Relaxed crystal structures

Sc4Ni2InSi4 (C2/m), relaxed in r2SCAN:
{"group": "C2/m", "cell": {"a": 14.508, "b": 3.951, "c": 6.658, "beta": 108.34}, "sites": [["Sc", "4i", 0.3427, 0, 0.0657], ["Sc", "4i", 0.4138, 0, 0.6157], ["Ni", "4i", 0.2209, 0, 0.6232], ["In", "2a", 0, 0, 0], ["Si", "4i", 0.0677, 0, 0.6548], ["Si", "4i", 0.1996, 0, 0.2568]]}

Sc3NiSi3 (C2/m), relaxed in r2SCAN:
{"group": "C2/m", "cell": {"a": 9.789, "b": 3.975, "c": 13.132, "beta": 114.06}, "sites": [["Sc", "4i", 0.6468, 0, 0.1206], ["Sc", "4i", 0.0165, 0, 0.2733], ["Sc", "4i", 0.8207, 0, 0.4209], ["Ni", "4i", 0.3398, 0, 0.0954], ["Si", "4i", 0.9117, 0, 0.0454], ["Si", "4i", 0.3031, 0, 0.2627], ["Si", "4i", 0.542, 0, 0.424]]}

Sc3NiSi5 (Cmmm), relaxed in r2SCAN:
{"group": "Cmmm", "cell": {"a": 3.753, "b": 40.549, "c": 3.885}, "sites": [["Sc", "4j", 0, 0.4135, 0.5], ["Sc", "4j", 0, 0.1621, 0.5], ["Sc", "4i", 0, 0.2843, 0], ["Ni", "4i", 0, 0.0572, 0], ["Si", "4j", 0, 0.0292, 0.5], ["Si", "4i", 0, 0.4711, 0], ["Si", "4i", 0, 0.1111, 0], ["Si", "4i", 0, 0.3525, 0], ["Si", "4j", 0, 0.2304, 0.5]]}

Sc4NiAlSi4 (Pmmn), relaxed in r2SCAN:
{"group": "Pmmn", "origin": 2, "cell": {"a": 3.963, "b": 3.66, "c": 23.627}, "sites": [["Sc", "2a", 0.25, 0.25, 0.8891], ["Sc", "2b", 0.25, 0.75, 0.7564], ["Sc", "2b", 0.25, 0.75, 0.3366], ["Sc", "2a", 0.25, 0.25, 0.4535], ["Ni", "2a", 0.25, 0.25, 0.0638], ["Al", "2b", 0.25, 0.75, -0.0028], ["Si", "2a", 0.25, 0.25, 0.1559], ["Si", "2b", 0.25, 0.75, 0.22], ["Si", "2b", 0.25, 0.75, 0.6387], ["Si", "2a", 0.25, 0.25, 0.5712]]}

Sc3NiAlSi4 (Cmmm), relaxed in r2SCAN:
{"group": "Cmmm", "cell": {"a": 3.711, "b": 41.234, "c": 3.954}, "sites": [["Sc", "4j", 0, 0.4102, 0.5], ["Sc", "4j", 0, 0.1635, 0.5], ["Sc", "4i", 0, 0.2835, 0], ["Ni", "4i", 0, 0.0605, 0], ["Al", "4j", 0, 0.0307, 0.5], ["Si", "4i", 0, 0.4704, 0], ["Si", "4i", 0, 0.1131, 0], ["Si", "4i", 0, 0.3504, 0], ["Si", "4j", 0, 0.2307, 0.5]]}

Sc3NiSi6 (Amm2), relaxed in r2SCAN:
{"group": "Amm2", "cell": {"a": 3.838, "b": 3.742, "c": 45.041}, "sites": [["Sc", "2b", 0.5, 0, 0.5778], ["Sc", "2b", 0.5, 0, 0.1478], ["Sc", "2a", 0, 0, 0.7419], ["Sc", "2a", 0, 0, 0.3052], ["Sc", "2b", 0.5, 0, 0.8533], ["Sc", "2b", 0.5, 0, 0.4219], ["Ni", "2a", 0, 0, 0.0518], ["Ni", "2a", 0, 0, 0.948], ["Si", "2b", 0.5, 0, 0.0262], ["Si", "2a", 0, 0, 0.526], ["Si", "2a", 0, 0, 0.1005], ["Si", "2a", 0, 0, 0.6329], ["Si", "2a", 0, 0, 0.1942], ["Si", "2b", 0.5, 0, 0.6957], ["Si", "2b", 0.5, 0, 0.2572], ["Si", "2b", 0.5, 0, 0.7916], ["Si", "2a", 0, 0, 0.3666], ["Si", "2a", 0, 0, 0.8994], ["Si", "2b", 0.5, 0, 0.9736], ["Si", "2a", 0, 0, 0.4739]]}

Sc5NiSi4 (Cmcm), relaxed in r2SCAN:
{"group": "Cmcm", "cell": {"a": 3.879, "b": 9.865, "c": 18.804}, "sites": [["Sc", "4c", 0, 0.1446, 0.25], ["Sc", "8f", 0, 0.8582, 0.154], ["Sc", "8f", 0, 0.1391, 0.0508], ["Ni", "4c", 0, 0.4299, 0.25], ["Si", "8f", 0, 0.5711, 0.1505], ["Si", "8f", 0, 0.4212, 0.0497]]}

CaSc3NiSi5 (Pmmn), relaxed in r2SCAN:
{"group": "Pmmn", "origin": 2, "cell": {"a": 4.007, "b": 3.732, "c": 23.453}, "sites": [["Ca", "2a", 0.25, 0.25, 0.8938], ["Sc", "2b", 0.25, 0.75, 0.7574], ["Sc", "2b", 0.25, 0.75, 0.3362], ["Sc", "2a", 0.25, 0.25, 0.4528], ["Ni", "2a", 0.25, 0.25, 0.0551], ["Si", "2b", 0.25, 0.75, -0.0015], ["Si", "2a", 0.25, 0.25, 0.1548], ["Si", "2b", 0.25, 0.75, 0.2186], ["Si", "2b", 0.25, 0.75, 0.6391], ["Si", "2a", 0.25, 0.25, 0.5713]]}

Sc4NiAlSi4 (Amm2), no spin, relaxed in r2SCAN:
{"group": "Amm2", "cell": {"a": 17.001, "b": 3.966, "c": 9.96}, "sites": [["Sc", "2a", 0, 0, 0.866], ["Sc", "4c", 0.1119, 0, 0.5799], ["Sc", "4c", 0.2888, 0, 0.4321], ["Sc", "4c", 0.3925, 0, 0.1418], ["Sc", "2b", 0.5, 0, 0.4175], ["Ni", "4c", 0.269, 0, 0.7265], ["Al", "4c", 0.117, 0, 0.2926], ["Si", "2a", 0, 0, 0.1444], ["Si", "4c", 0.1718, 0, 0.902], ["Si", "4c", 0.2336, 0, 0.1258], ["Si", "4c", 0.3876, 0, 0.8496], ["Si", "2b", 0.5, 0, 0.6979]]}

Sc3NiSi6 (Immm), no spin, relaxed in r2SCAN:
{"group": "Immm", "cell": {"a": 3.831, "b": 44.238, "c": 3.814}, "sites": [["Sc", "4g", 0, 0.4207, 0], ["Sc", "4h", 0, 0.1546, 0.5], ["Sc", "4g", 0, 0.2744, 0], ["Ni", "4g", 0, 0.0522, 0], ["Si", "4h", 0, 0.0265, 0.5], ["Si", "4h", 0, 0.4734, 0.5], ["Si", "4g", 0, 0.1011, 0], ["Si", "4h", 0, 0.3706, 0.5], ["Si", "4h", 0, 0.3193, 0.5], ["Si", "4g", 0, 0.2124, 0]]}

Sc4NiSi5 (Pmmn), relaxed in r2SCAN:
{"group": "Pmmn", "origin": 2, "cell": {"a": 3.905, "b": 3.707, "c": 23.156}, "sites": [["Sc", "2a", 0.25, 0.25, 0.8959], ["Sc", "2b", 0.25, 0.75, 0.7616], ["Sc", "2b", 0.25, 0.75, 0.3331], ["Sc", "2a", 0.25, 0.25, 0.4527], ["Ni", "2a", 0.25, 0.25, 0.0548], ["Si", "2b", 0.25, 0.75, -0.0021], ["Si", "2a", 0.25, 0.25, 0.1493], ["Si", "2b", 0.25, 0.75, 0.2138], ["Si", "2b", 0.25, 0.75, 0.6416], ["Si", "2a", 0.25, 0.25, 0.5729]]}
